Relaxed point defects in LuVO4 (I41/a)

Each is one defect in a periodic cell, named by the atoms that it adds and removes. Nearby atoms may have rearranged, and its site needn't be the most stable one. Unless it was free, the lattice is the bulk crystal's, which may come from another functional.

One O vacancy (Lu10O39V10), loosely relaxed in r2SCAN:
59
Lattice="7.4544 2.4848 -5.4958 -2.4848 7.4544 -5.4958 7.4544 2.4848 5.4958" pbc="T T T"
O 4.142 7.302 -7.819
Lu 7.429 6.261 -6.894
V 4.876 8.648 -6.949
O 6.249 8.035 -6.063
O 1.232 7.93 -5.96
O 8.672 9.449 -5.963
O 3.69 9.47 -5.971
O 6.225 5.503 -5.07
O 1.248 5.477 -4.984
O 8.637 6.948 -5.004
O -1.332 7.005 -4.969
O 3.668 6.963 -5.009
O 11.184 10.413 -5.044
Lu 7.418 3.811 -4.186
Lu 7.417 8.699 -4.152
Lu 2.493 3.745 -4.109
V -0.041 6.236 -4.108
V 4.947 6.219 -4.128
V 9.915 6.171 -4.125
Lu 2.481 8.707 -4.136
V 9.986 11.163 -4.049
O 4.26 4.889 -3.239
O 9.192 4.863 -3.223
O -0.839 5 -3.198
O 10.669 7.424 -3.218
O 0.665 7.507 -3.167
O 5.708 7.489 -3.235
O 9.148 9.88 -3.228
O 5.97 2.412 -3.127
O 3.32 2.484 -2.312
O 1.733 4.941 -2.272
O 6.746 4.915 -2.264
O 11.696 4.929 -2.259
O 3.229 7.471 -2.294
O 8.182 7.475 -2.281
O 13.194 7.476 -2.305
O 6.683 9.909 -2.276
V 2.491 1.25 -1.402
Lu 5.011 3.708 -1.368
V 2.487 6.211 -1.366
V 7.454 6.215 -1.355
V 12.432 6.233 -1.38
Lu 4.956 8.699 -1.374
Lu 9.914 8.675 -1.381
Lu 10.02 3.772 -1.315
O 1.226 2.028 -0.515
O 3.765 5.444 -0.489
O 8.773 5.497 -0.484
O 13.713 5.482 -0.481
O 6.172 6.982 -0.468
O 11.149 6.974 -0.484
O 8.735 3.027 0.444
O 3.751 2.97 0.466
O 6.203 4.503 0.467
O 11.237 4.509 0.517
V 7.462 3.739 1.379
Lu 4.93 6.196 1.367
O 6.706 2.444 2.255
O 8.221 5.032 2.268

One O vacancy (Lu28O111V28, charge +2), relaxed in r2SCAN:
167
Lattice="0 -4.9696 -10.9917 -2.4848 12.4239 -5.4958 12.4239 -2.4848 5.4958" pbc="T T T"
V -0.064 6.189 -15.105
O -0.81 4.924 -14.212
O 1.723 4.938 -13.256
Lu 0.058 3.699 -12.404
V 2.485 6.206 -12.356
O 3.75 0.493 -11.471
O 1.214 1.971 -11.466
O -1.15 5.501 -11.543
O 3.776 5.476 -11.473
O 1.25 6.986 -11.416
O -1.187 7.945 -10.552
O 3.737 -2.006 -10.498
O 1.193 -0.543 -10.496
O 8.709 2.945 -10.502
O -1.161 2.976 -10.484
O 3.756 2.992 -10.516
O 1.214 4.481 -10.521
O 6.221 4.492 -10.507
Lu -0.077 -3.629 -9.726
Lu 4.937 -3.75 -9.618
V 2.462 -1.285 -9.581
Lu 0.048 1.197 -9.608
Lu 4.94 1.249 -9.64
V 2.485 3.733 -9.609
V 7.473 3.73 -9.587
Lu 0.06 6.246 -9.604
Lu 4.984 6.207 -9.623
O 1.717 -2.593 -8.687
O 6.677 -2.542 -8.742
O 3.206 0.011 -8.711
O 8.183 -0.017 -8.716
O 1.74 2.448 -8.711
O 6.694 2.437 -8.722
O 3.244 5.005 -8.714
O 8.33 4.978 -8.711
O 1.747 7.435 -8.693
O -1.737 9.942 -8.704
O 3.036 -4.98 -8.59
O 5.673 -4.936 -7.779
O 4.211 -2.538 -7.76
O 9.172 -2.502 -7.764
O 0.75 0.011 -7.754
O 5.659 -0.001 -7.808
O 10.694 0.037 -7.754
O -0.79 2.495 -7.821
O 0.761 5.007 -7.771
O 5.769 4.983 -7.795
O -0.76 7.428 -7.773
O 4.24 7.426 -7.774
O 0.754 9.974 -7.753
O 9.108 2.333 -7.713
O 4.239 2.44 -7.745
Lu 7.445 -3.73 -6.889
V 0.014 -1.271 -6.858
V 4.946 -1.259 -6.857
V 9.922 -1.231 -6.863
Lu 7.302 1.122 -6.913
Lu 2.486 1.243 -6.858
V 0.004 3.734 -6.879
V 5.004 3.724 -6.872
Lu 2.501 6.218 -6.863
Lu 7.461 6.231 -6.898
V -0.006 8.701 -6.864
V 4.973 8.703 -6.866
Lu 2.579 -3.671 -6.773
V 9.595 3.122 -6.311
O 11.192 -6.955 -6.001
O 8.659 -5.446 -5.987
O 6.26 -1.964 -5.986
O 11.206 -1.964 -5.972
O 3.691 -0.493 -5.956
O 1.269 2.973 -5.982
O 6.298 2.976 -5.969
O 3.735 4.479 -5.976
O 8.745 4.556 -6.038
O 6.252 7.947 -5.979
O 1.265 7.951 -5.965
O 3.696 9.458 -5.97
O 1.291 -1.986 -5.935
O 8.687 -0.419 -5.93
O -1.262 9.473 -5.947
O 11.185 -4.438 -5.078
O 8.791 2.101 -5.056
O 6.262 -4.456 -5.011
O 3.732 -2.938 -5.001
O 8.646 -2.943 -5.04
O 1.28 0.497 -5.009
O 6.246 0.5 -4.997
O 3.707 1.992 -5.008
O 1.278 5.452 -5.035
O 6.255 5.472 -5.029
O -1.278 6.962 -5.037
O 3.692 6.972 -5.027
O 8.675 6.96 -5.012
O 1.273 10.458 -4.977
O -1.372 11.959 -4.931
V 4.997 -3.723 -4.098
V 9.918 -3.697 -4.15
Lu 7.435 -1.25 -4.11
Lu 2.472 -1.23 -4.081
V -0.002 1.243 -4.12
V 4.96 1.246 -4.091
Lu 2.486 3.729 -4.124
Lu 7.37 3.779 -4.054
V 0.003 6.21 -4.144
V 4.965 6.222 -4.131
V 9.953 6.197 -4.136
Lu 2.488 8.711 -4.129
Lu 7.452 8.69 -4.12
V 10.048 1.166 -4.022
O 9.221 -5.002 -3.254
O 9.191 4.897 -3.264
O 10.694 -2.457 -3.231
O 5.731 -2.445 -3.202
O 4.21 -0.027 -3.195
O 9.179 -0.039 -3.196
O 0.754 2.523 -3.23
O 5.711 2.528 -3.2
O 10.73 2.517 -3.23
O -0.761 4.947 -3.246
O 4.222 4.945 -3.228
O 0.754 7.484 -3.24
O 5.713 7.49 -3.228
O 4.21 9.922 -3.223
O 11.73 -5.074 -2.258
O 8.22 -2.459 -2.281
O 6.703 -0.026 -2.265
O 3.239 2.506 -2.272
O 8.217 2.487 -2.302
O 1.734 4.937 -2.289
O 6.69 4.941 -2.257
O 3.232 7.502 -2.274
O 8.193 7.483 -2.261
O 6.692 9.911 -2.289
O 1.719 -0.046 -2.243
V 2.473 1.245 -1.371
V 7.45 1.241 -1.361
Lu 4.951 3.73 -1.354
Lu 9.928 3.731 -1.379
Lu -0.011 3.752 -1.413
V 2.49 6.211 -1.393
V 7.443 6.221 -1.355
Lu 4.973 8.706 -1.379
Lu 9.919 8.695 -1.355
Lu 9.948 -1.269 -1.349
Lu 4.959 -1.238 -1.346
O 11.153 -3.006 -0.486
O 8.726 0.475 -0.477
O 1.184 2.007 -0.507
O 6.169 1.995 -0.468
O 11.149 1.996 -0.493
O 8.728 5.451 -0.481
O 6.159 6.969 -0.477
O 3.712 0.481 -0.429
O 8.732 -2.004 0.474
O 6.176 -0.48 0.475
O 11.158 -0.495 0.453
O 8.715 2.958 0.452
O 6.167 4.484 0.466
V 7.43 3.696 1.349
V 7.453 -1.243 1.364
Lu 9.933 1.236 1.36
Lu 9.927 6.168 1.36
O 11.674 -2.525 2.265
O 8.197 0.028 2.272
O 10.687 0.036 3.191
V 9.92 -1.23 4.09

One O vacancy (Lu28O111V28, charge +1, atomic moments summing to 0.8 μB), loosely relaxed in r2SCAN:
167
Lattice="0 -4.9696 -10.9917 -2.4848 12.4239 -5.4958 12.4239 -2.4848 5.4958" pbc="T T T"
V -0.053 6.24 -15.113
O -0.884 5.044 -14.181
O 1.71 4.971 -13.259
V 2.489 1.276 -12.372
Lu -0.026 3.769 -12.379
V 2.491 6.21 -12.339
O -1.212 5.584 -11.607
O 3.75 0.507 -11.471
O 1.209 2.022 -11.477
O 3.793 5.468 -11.461
O 1.243 7.004 -11.432
O -1.208 7.99 -10.588
O 3.747 -1.988 -10.508
O 1.205 -0.49 -10.498
O 8.713 2.95 -10.502
O -1.212 3.031 -10.545
O 3.786 3.005 -10.517
O 1.222 4.513 -10.527
O 6.33 4.508 -10.441
Lu -0.028 -3.599 -9.713
Lu -0.02 6.234 -9.652
Lu 4.942 -3.735 -9.608
V 2.477 -1.248 -9.598
Lu 4.961 1.242 -9.634
Lu 0.006 1.273 -9.634
V 2.499 3.753 -9.628
Lu 5.006 6.208 -9.605
V 7.537 3.71 -9.512
O 1.741 -2.556 -8.7
O 6.692 -2.547 -8.733
O 3.23 0.03 -8.712
O 8.185 -0.036 -8.717
O 6.711 2.42 -8.728
O 1.754 2.472 -8.734
O 3.276 5.004 -8.71
O 1.743 7.432 -8.712
O -1.724 9.979 -8.713
O 3.061 -4.922 -8.621
O 8.614 4.83 -8.553
O 5.684 -4.935 -7.764
O 4.241 -2.499 -7.76
O 9.194 -2.537 -7.759
O 0.762 0.034 -7.775
O 5.704 0.029 -7.775
O 10.703 0.02 -7.795
O 9.108 2.261 -7.755
O -0.736 2.461 -7.785
O 4.24 2.454 -7.768
O 0.759 5.022 -7.789
O 5.858 4.955 -7.812
O 4.26 7.415 -7.767
O -0.749 7.452 -7.789
O 0.755 9.993 -7.747
V 9.803 3.653 -6.985
Lu 7.453 -3.728 -6.876
V 0.029 -1.244 -6.871
V 9.941 -1.242 -6.886
Lu 2.491 1.265 -6.868
V 0.013 3.744 -6.889
V 5.006 3.733 -6.89
Lu 2.498 6.225 -6.874
Lu 7.498 6.209 -6.85
V -0.006 8.715 -6.865
V 4.984 8.695 -6.852
Lu 2.607 -3.624 -6.782
V 4.981 -1.225 -6.842
Lu 7.418 1.177 -6.846
O 11.219 -6.946 -5.962
O 8.669 -5.458 -5.979
O 6.263 -1.987 -5.965
O 11.217 -1.968 -5.973
O 1.315 -1.948 -5.953
O 3.7 -0.47 -5.958
O 8.676 -0.505 -5.963
O 1.292 3.004 -5.985
O 6.237 2.955 -5.963
O 3.741 4.498 -5.994
O 8.671 4.479 -5.964
O 6.267 7.942 -5.97
O 1.279 7.97 -5.976
O 3.704 9.46 -5.963
O -1.263 9.482 -5.941
O 11.204 -4.437 -5.075
O 6.268 -4.474 -5.004
O 8.654 -2.986 -5.001
O 3.734 -2.927 -4.991
O 1.281 0.515 -5.016
O 6.227 0.47 -4.997
O 3.694 2.007 -5.01
O 8.647 1.978 -5.006
O 1.286 5.486 -5.027
O 6.257 5.465 -5.026
O -1.261 6.967 -5.05
O 3.706 6.979 -5.023
O 8.681 6.976 -5.013
O 1.257 10.457 -4.972
O -1.339 11.996 -4.975
V 4.999 -3.726 -4.101
V 9.942 -3.72 -4.123
Lu 2.488 -1.209 -4.089
Lu 7.462 -1.242 -4.098
V 9.93 1.245 -4.119
V 0.009 1.259 -4.115
V 4.965 1.253 -4.105
Lu 7.465 3.732 -4.126
Lu 2.496 3.753 -4.128
V 0.009 6.236 -4.129
V 4.984 6.225 -4.128
V 9.958 6.224 -4.129
Lu 2.492 8.715 -4.116
Lu 7.467 8.704 -4.119
O 10.69 2.54 -3.254
O 9.272 -5.06 -3.244
O 5.739 -2.456 -3.193
O 10.717 -2.47 -3.222
O 4.214 -0.011 -3.189
O 9.204 -0.05 -3.22
O 0.763 2.544 -3.233
O 5.728 2.523 -3.217
O 9.207 4.942 -3.241
O -0.751 4.956 -3.243
O 4.229 4.951 -3.229
O 0.738 7.539 -3.242
O 5.731 7.499 -3.223
O 4.224 9.92 -3.208
O 11.748 -5.063 -2.253
O 8.236 -2.48 -2.274
O 1.724 -0.017 -2.251
O 6.71 -0.036 -2.255
O 3.247 2.528 -2.27
O 8.209 2.509 -2.27
O 6.712 4.945 -2.282
O 1.736 4.975 -2.284
O 3.251 7.521 -2.267
O 8.213 7.493 -2.262
O 6.721 9.909 -2.266
Lu 4.969 -1.231 -1.351
Lu 9.953 -1.238 -1.374
V 7.454 1.244 -1.358
V 2.489 1.262 -1.372
Lu 4.974 3.745 -1.373
Lu 9.945 3.726 -1.392
Lu 0.007 3.772 -1.406
V 7.451 6.217 -1.372
Lu 5.006 8.709 -1.365
Lu 9.931 8.706 -1.362
O 11.166 -2.985 -0.493
O 8.728 0.479 -0.469
O 1.21 2.04 -0.502
O 6.168 1.994 -0.465
O 11.153 1.993 -0.496
O 8.728 5.454 -0.479
O 6.173 6.97 -0.482
O 3.727 0.49 -0.434
O 8.735 -2 0.475
O 6.167 -0.486 0.493
O 11.16 -0.489 0.466
O 8.732 2.96 0.457
O 6.168 4.48 0.468
V 7.438 3.691 1.347
V 7.457 -1.242 1.37
Lu 9.941 1.242 1.364
Lu 9.913 6.16 1.368
O 11.683 -2.508 2.274
O 8.205 0.023 2.278
O 10.703 0.036 3.207
V 9.947 -1.229 4.113

One O vacancy (Lu10O39V10, charge +2), loosely relaxed in HSE06:
59
Lattice="7.4544 2.4848 -5.4958 -2.4848 7.4544 -5.4958 7.4544 2.4848 5.4958" pbc="T T T"
O 4.142 7.338 -7.726
Lu 7.525 6.211 -6.941
V 4.609 8.122 -6.342
O 6.262 8.006 -6.057
O 1.265 7.964 -5.96
O 3.757 9.525 -6.037
O 8.692 9.454 -5.958
O 3.776 7.103 -5.105
O 1.279 5.523 -4.973
O 6.271 5.499 -5.045
O 8.662 6.938 -5.029
O -1.334 6.953 -4.959
O 11.202 10.447 -5.005
Lu 7.463 3.786 -4.233
Lu 7.492 8.739 -4.152
Lu 2.474 3.732 -4.123
V -0.05 6.204 -4.103
V 5.03 6.17 -4.113
V 9.913 6.196 -4.121
Lu 2.349 8.756 -4.056
V 9.995 11.209 -4.078
O 5.703 7.446 -3.263
O 5.87 2.504 -3.219
O -0.79 4.942 -3.239
O 9.207 4.887 -3.236
O 4.255 4.965 -3.24
O 10.641 7.465 -3.227
O 9.192 9.941 -3.214
O 0.535 7.481 -3.112
O 3.281 2.501 -2.307
O 6.748 4.881 -2.288
O 1.761 4.957 -2.287
O 11.686 5.007 -2.252
O 8.132 7.422 -2.328
O 3.176 7.494 -2.316
O 13.178 7.503 -2.284
O 6.726 9.881 -2.268
V 2.515 1.237 -1.419
Lu 4.971 3.732 -1.387
V 2.482 6.227 -1.381
V 7.436 6.171 -1.38
V 12.434 6.279 -1.365
Lu 9.763 8.58 -1.416
Lu 4.952 8.708 -1.386
Lu 10.062 3.823 -1.275
O 1.259 1.986 -0.533
O 3.769 5.5 -0.522
O 8.765 5.528 -0.497
O 13.72 5.518 -0.528
O 6.188 6.954 -0.514
O 11.198 7.06 -0.442
O 8.749 3.017 0.415
O 3.754 3.024 0.48
O 6.219 4.491 0.45
O 11.247 4.54 0.495
V 7.467 3.713 1.333
Lu 4.953 6.181 1.343
O 6.717 2.422 2.188
O 8.213 4.97 2.244

One O vacancy (Lu10O39V10, charge +1, atomic moments summing to 0.9 μB), loosely relaxed in HSE06:
59
Lattice="7.4544 2.4848 -5.4958 -2.4848 7.4544 -5.4958 7.4544 2.4848 5.4958" pbc="T T T"
O 4.103 7.202 -7.748
V 4.791 8.599 -6.984
Lu 7.427 6.291 -6.918
O 6.208 8.08 -6.119
O 3.661 9.422 -5.962
O 8.676 9.454 -5.962
O 1.205 7.928 -5.95
O 6.209 5.547 -5.094
O 1.214 5.481 -4.953
O 3.628 6.919 -4.982
O 8.624 6.943 -5.013
O -1.345 7.018 -4.983
O 11.186 10.422 -5.005
Lu 7.426 3.875 -4.244
Lu 7.404 8.702 -4.178
Lu 2.503 3.753 -4.085
V 4.931 6.216 -4.141
V 9.905 6.174 -4.147
V -0.074 6.252 -4.119
Lu 2.469 8.71 -4.137
V 10.035 11.153 -4.001
O 5.669 7.478 -3.261
O 4.305 4.887 -3.245
O 9.213 4.884 -3.231
O -0.903 5.062 -3.2
O 10.633 7.402 -3.227
O 9.185 9.882 -3.248
O 6.138 2.331 -3.054
O 0.544 7.494 -3.12
O 3.35 2.46 -2.311
O 1.742 4.96 -2.277
O 11.749 4.952 -2.263
O 8.128 7.448 -2.284
O 3.189 7.481 -2.273
O 13.188 7.476 -2.308
O 6.715 9.923 -2.285
O 6.788 4.879 -2.249
V 2.499 1.252 -1.405
Lu 5.009 3.715 -1.359
V 2.476 6.218 -1.362
V 12.455 6.249 -1.38
Lu 9.85 8.617 -1.359
Lu 4.97 8.704 -1.383
Lu 10.112 3.853 -1.272
V 7.456 6.192 -1.349
O 1.244 2.043 -0.543
O 3.749 5.466 -0.493
O 8.79 5.529 -0.479
O 13.723 5.506 -0.492
O 11.165 6.944 -0.49
O 6.176 6.952 -0.483
O 8.747 3.056 0.41
O 3.747 2.987 0.466
O 6.217 4.48 0.467
O 11.335 4.522 0.571
V 7.482 3.746 1.357
Lu 4.925 6.161 1.367
O 6.75 2.46 2.226
O 8.212 5.028 2.251

One O vacancy (Lu10O39V10), loosely relaxed in HSE06:
59
Lattice="7.4544 2.4848 -5.4958 -2.4848 7.4544 -5.4958 7.4544 2.4848 5.4958" pbc="T T T"
O 4.153 7.305 -7.833
Lu 7.433 6.26 -6.885
V 4.89 8.649 -6.923
O 6.287 8.035 -6.056
O 1.228 7.943 -5.971
O 8.688 9.446 -5.97
O 3.677 9.479 -5.968
O 6.222 5.513 -5.054
O 1.239 5.487 -4.985
O 3.656 6.927 -4.987
O 8.651 6.934 -5
O -1.329 6.987 -4.966
O 11.176 10.436 -5.039
Lu 7.414 3.807 -4.193
Lu 7.418 8.69 -4.16
Lu 2.491 3.745 -4.107
V -0.038 6.23 -4.116
V 4.945 6.212 -4.129
V 9.914 6.168 -4.122
Lu 2.487 8.712 -4.146
V 9.984 11.164 -4.06
O 4.27 4.905 -3.243
O 9.196 4.871 -3.226
O -0.803 4.992 -3.212
O 10.653 7.414 -3.225
O 0.635 7.492 -3.172
O 5.688 7.474 -3.243
O 9.166 9.894 -3.25
O 5.914 2.426 -3.147
O 3.288 2.484 -2.296
O 6.762 4.916 -2.254
O 11.709 4.934 -2.258
O 1.749 4.952 -2.267
O 3.213 7.475 -2.284
O 8.167 7.465 -2.274
O 13.176 7.463 -2.291
O 6.701 9.915 -2.272
V 2.485 1.248 -1.399
Lu 5.003 3.71 -1.361
V 2.491 6.217 -1.37
V 7.458 6.214 -1.357
V 12.433 6.224 -1.38
Lu 4.963 8.702 -1.38
Lu 9.928 8.686 -1.394
Lu 10.026 3.777 -1.314
O 1.231 2.009 -0.513
O 3.754 5.469 -0.487
O 8.764 5.505 -0.486
O 13.706 5.493 -0.49
O 6.181 6.967 -0.482
O 11.163 6.955 -0.491
O 8.736 3.038 0.449
O 3.74 2.982 0.476
O 6.207 4.495 0.484
O 11.246 4.499 0.528
V 7.463 3.743 1.37
Lu 4.929 6.204 1.377
O 6.726 2.462 2.248
O 8.204 5.016 2.26
